Relaxed crystal structures

Ga2AlAs3 (I-4m2), relaxed in HSE06:
{"group": "I-4m2", "cell": {"a": 4.019, "c": 17.044}, "sites": [["Al", "2a", 0, 0, 0], ["Ga", "4e", 0, 0, 0.3333], ["As", "2c", 0, 0.5, 0.25], ["As", "4f", 0, 0.5, 0.583]]}

Ta2Ir2GaAs (I-42d), relaxed in HSE06:
{"group": "I-42d", "cell": {"a": 5.967, "c": 11.994}, "sites": [["Ga", "4a", 0, 0, 0], ["As", "4b", 0, 0, 0.5], ["Ir", "8d", 0.2574, 0.25, 0.125], ["Ta", "8c", 0, 0, 0.2456]]}

LiTaIrGa (F-43m), relaxed in HSE06:
{"group": "F-43m", "cell": {"a": 6.107}, "sites": [["Ga", "4a", 0, 0, 0], ["Ta", "4b", 0.5, 0.5, 0.5], ["Ir", "4c", 0.25, 0.25, 0.25], ["Li", "4d", 0.75, 0.75, 0.75]]}

HfIrBeGa (F-43m), relaxed in HSE06:
{"group": "F-43m", "cell": {"a": 6.162}, "sites": [["Ga", "4a", 0, 0, 0], ["Hf", "4b", 0.5, 0.5, 0.5], ["Ir", "4c", 0.25, 0.25, 0.25], ["Be", "4d", 0.75, 0.75, 0.75]]}

Ga3Mo4Se11 (P321), relaxed in HSE06:
{"group": "P321", "cell": {"a": 6.558, "c": 24.334}, "sites": [["Ga", "2c", 0, 0, 0.0505], ["Ga", "2d", "1/3", "2/3", 0.0505], ["Ga", "2d", "1/3", "2/3", 0.9495], ["Se", "6g", 0.3333, 0, 0.0977], ["Mo", "2d", "1/3", "2/3", 0.651], ["Mo", "6g", 0.1666, 0.3333, 0.349], ["Se", "2d", "1/3", "2/3", 0.2812], ["Se", "6g", 0.3333, 0.1668, 0.2812], ["Se", "2d", "1/3", "2/3", 0.4169], ["Se", "6g", 0.3333, 0.1667, 0.4169]]}

Ga3Mo4Se11 (P321), relaxed in HSEsol:
{"group": "P321", "cell": {"a": 6.495, "c": 22.42}, "sites": [["Ga", "2c", 0, 0, 0.0543], ["Ga", "2d", "1/3", "2/3", 0.054], ["Ga", "2d", "1/3", "2/3", 0.9455], ["Se", "6g", 0.3331, -0.0007, 0.1053], ["Mo", "2d", "1/3", "2/3", 0.6481], ["Mo", "6g", 0.1665, 0.3334, 0.3519], ["Se", "2d", "1/3", "2/3", 0.2783], ["Se", "6g", 0.3333, 0.167, 0.2784], ["Se", "2d", "1/3", "2/3", 0.4255], ["Se", "6g", 0.3333, 0.1668, 0.4255]]}

Li3HfTa2Ir3Ga2Si (Imm2), relaxed in HSE06:
{"group": "Imm2", "cell": {"a": 4.325, "b": 12.974, "c": 6.127}, "sites": [["Si", "2a", 0, 0, 0], ["Ga", "4d", 0, 0.3354, -0.0045], ["Hf", "2a", 0, 0, 0.5], ["Ta", "4d", 0, 0.3314, 0.4959], ["Ir", "4d", 0, 0.1666, 0.2351], ["Ir", "2b", 0, 0.5, 0.2709], ["Li", "4d", 0, 0.1675, 0.7518], ["Li", "2b", 0, 0.5, 0.7382]]}

Li3ScTa2Ir3Ga2As (Imm2), relaxed in HSE06:
{"group": "Imm2", "cell": {"a": 4.362, "b": 13.07, "c": 6.098}, "sites": [["As", "2a", 0, 0, 0], ["Ga", "4d", 0, 0.3373, -0.0093], ["Sc", "2a", 0, 0, 0.4973], ["Ta", "4d", 0, 0.3293, 0.4907], ["Ir", "4d", 0, 0.171, 0.2306], ["Ir", "2b", 0, 0.5, 0.2707], ["Li", "4d", 0, 0.1662, 0.7432], ["Li", "2b", 0, 0.5, 0.743]]}

Li2HfTa2Ir3Ga2As (Imm2), relaxed in HSE06:
{"group": "Imm2", "cell": {"a": 4.308, "b": 13.013, "c": 6.09}, "sites": [["As", "2a", 0, 0, 0], ["Ga", "4d", 0, 0.3388, -0.0163], ["Hf", "2a", 0, 0, 0.4767], ["Ta", "4d", 0, 0.3333, 0.4929], ["Ir", "4d", 0, 0.1731, 0.232], ["Ir", "2b", 0, 0.5, 0.2572], ["Li", "4d", 0, 0.1683, 0.739]]}

Li3Hf2TaIr2PtGa2Si (Cm), relaxed in r2SCAN:
{"group": "Im", "cell": {"a": 13.104, "b": 4.364, "c": 6.193, "beta": 90.02}, "sites": [["Si", "2a", 0, 0, 0], ["Ga", "2a", 0.3371, 0, -0.0034], ["Ga", "2a", 0.6657, 0, 0.0075], ["Hf", "2a", 0.0001, 0, 0.5065], ["Ta", "2a", 0.3343, 0, 0.5026], ["Hf", "2a", 0.6702, 0, 0.4983], ["Ir", "2a", 0.4974, 0, 0.2711], ["Ir", "2a", 0.839, 0, 0.235], ["Pt", "2a", 0.1681, 0, 0.2509], ["Li", "2a", 0.5009, 0, 0.746], ["Li", "2a", 0.8343, 0, 0.7599], ["Li", "2a", 0.1692, 0, 0.7502]]}

LiHfPtGa (F-43m), relaxed in HSE06:
{"group": "F-43m", "cell": {"a": 6.272}, "sites": [["Ga", "4a", 0, 0, 0], ["Hf", "4b", 0.5, 0.5, 0.5], ["Pt", "4c", 0.25, 0.25, 0.25], ["Li", "4d", 0.75, 0.75, 0.75]]}

Li2HfTaIrPtGa2 (R3m), relaxed in HSE06:
{"group": "R3m", "cell": {"a": 4.371, "c": 21.482}, "sites": [["Ga", "3a", 0, 0, 0], ["Ir", "3a", 0, 0, 0.1218], ["Hf", "3a", 0, 0, 0.2481], ["Li", "3a", 0, 0, 0.3754], ["Ga", "3a", 0, 0, 0.4976], ["Pt", "3a", 0, 0, 0.6262], ["Ta", "3a", 0, 0, 0.75], ["Li", "3a", 0, 0, 0.8723]]}

Li2HfNbIrPtGa2 (R3m), relaxed in r2SCAN:
{"group": "R3m", "cell": {"a": 4.379, "c": 21.507}, "sites": [["Ga", "3a", 0, 0, 0], ["Ir", "3a", 0, 0, 0.1224], ["Hf", "3a", 0, 0, 0.2482], ["Li", "3a", 0, 0, 0.3758], ["Ga", "3a", 0, 0, 0.498], ["Pt", "3a", 0, 0, 0.6256], ["Nb", "3a", 0, 0, 0.7501], ["Li", "3a", 0, 0, 0.872]]}

LiZrPtGa (F-43m), relaxed in HSE06:
{"group": "F-43m", "cell": {"a": 6.297}, "sites": [["Ga", "4a", 0, 0, 0], ["Zr", "4b", 0.5, 0.5, 0.5], ["Pt", "4c", 0.25, 0.25, 0.25], ["Li", "4d", 0.75, 0.75, 0.75]]}

Li3Zr2NbIrPt2Ga3 (Imm2), relaxed in r2SCAN:
{"group": "Imm2", "cell": {"a": 4.41, "b": 13.25, "c": 6.262}, "sites": [["Ga", "2a", 0, 0, 0], ["Ga", "4d", 0, 0.333, 0.0097], ["Nb", "2a", 0, 0, 0.5114], ["Zr", "4d", 0, 0.3352, 0.5054], ["Pt", "4d", 0, 0.1627, 0.2627], ["Ir", "2b", 0, 0.5, 0.2453], ["Li", "4d", 0, 0.165, 0.7513], ["Li", "2b", 0, 0.5, 0.7687]]}

Li2ZrTiPt2Ga2 (R3m), relaxed in r2SCAN:
{"group": "R3m", "cell": {"a": 4.385, "c": 21.543}, "sites": [["Ga", "3a", 0, 0, 0], ["Pt", "3a", 0, 0, 0.1217], ["Zr", "3a", 0, 0, 0.2493], ["Li", "3a", 0, 0, 0.3769], ["Ga", "3a", 0, 0, 0.4977], ["Pt", "3a", 0, 0, 0.627], ["Ti", "3a", 0, 0, 0.7481], ["Li", "3a", 0, 0, 0.8694]]}

LiTiPtGa (F-43m), relaxed in HSE06:
{"group": "F-43m", "cell": {"a": 6.082}, "sites": [["Ga", "4a", 0, 0, 0], ["Ti", "4b", 0.5, 0.5, 0.5], ["Pt", "4c", 0.25, 0.25, 0.25], ["Li", "4d", 0.75, 0.75, 0.75]]}

LiTiPtGa (I-4m2), relaxed in HSE06:
{"group": "I-4m2", "cell": {"a": 4.201, "c": 6.51}, "sites": [["Li", "2a", 0, 0, 0], ["Ti", "2c", 0, 0.5, 0.25], ["Pt", "2d", 0, 0.5, 0.75], ["Ga", "2b", 0, 0, 0.5]]}

LiTiPtGa (P63mc), relaxed in HSE06:
{"group": "P6_3mc", "cell": {"a": 4.293, "c": 7.715}, "sites": [["Ga", "2a", 0, 0, 0.25], ["Pt", "2b", "1/3", "2/3", 0.2097], ["Ti", "2b", "1/3", "2/3", 0.5617], ["Li", "2b", "1/3", "2/3", 0.8863]]}
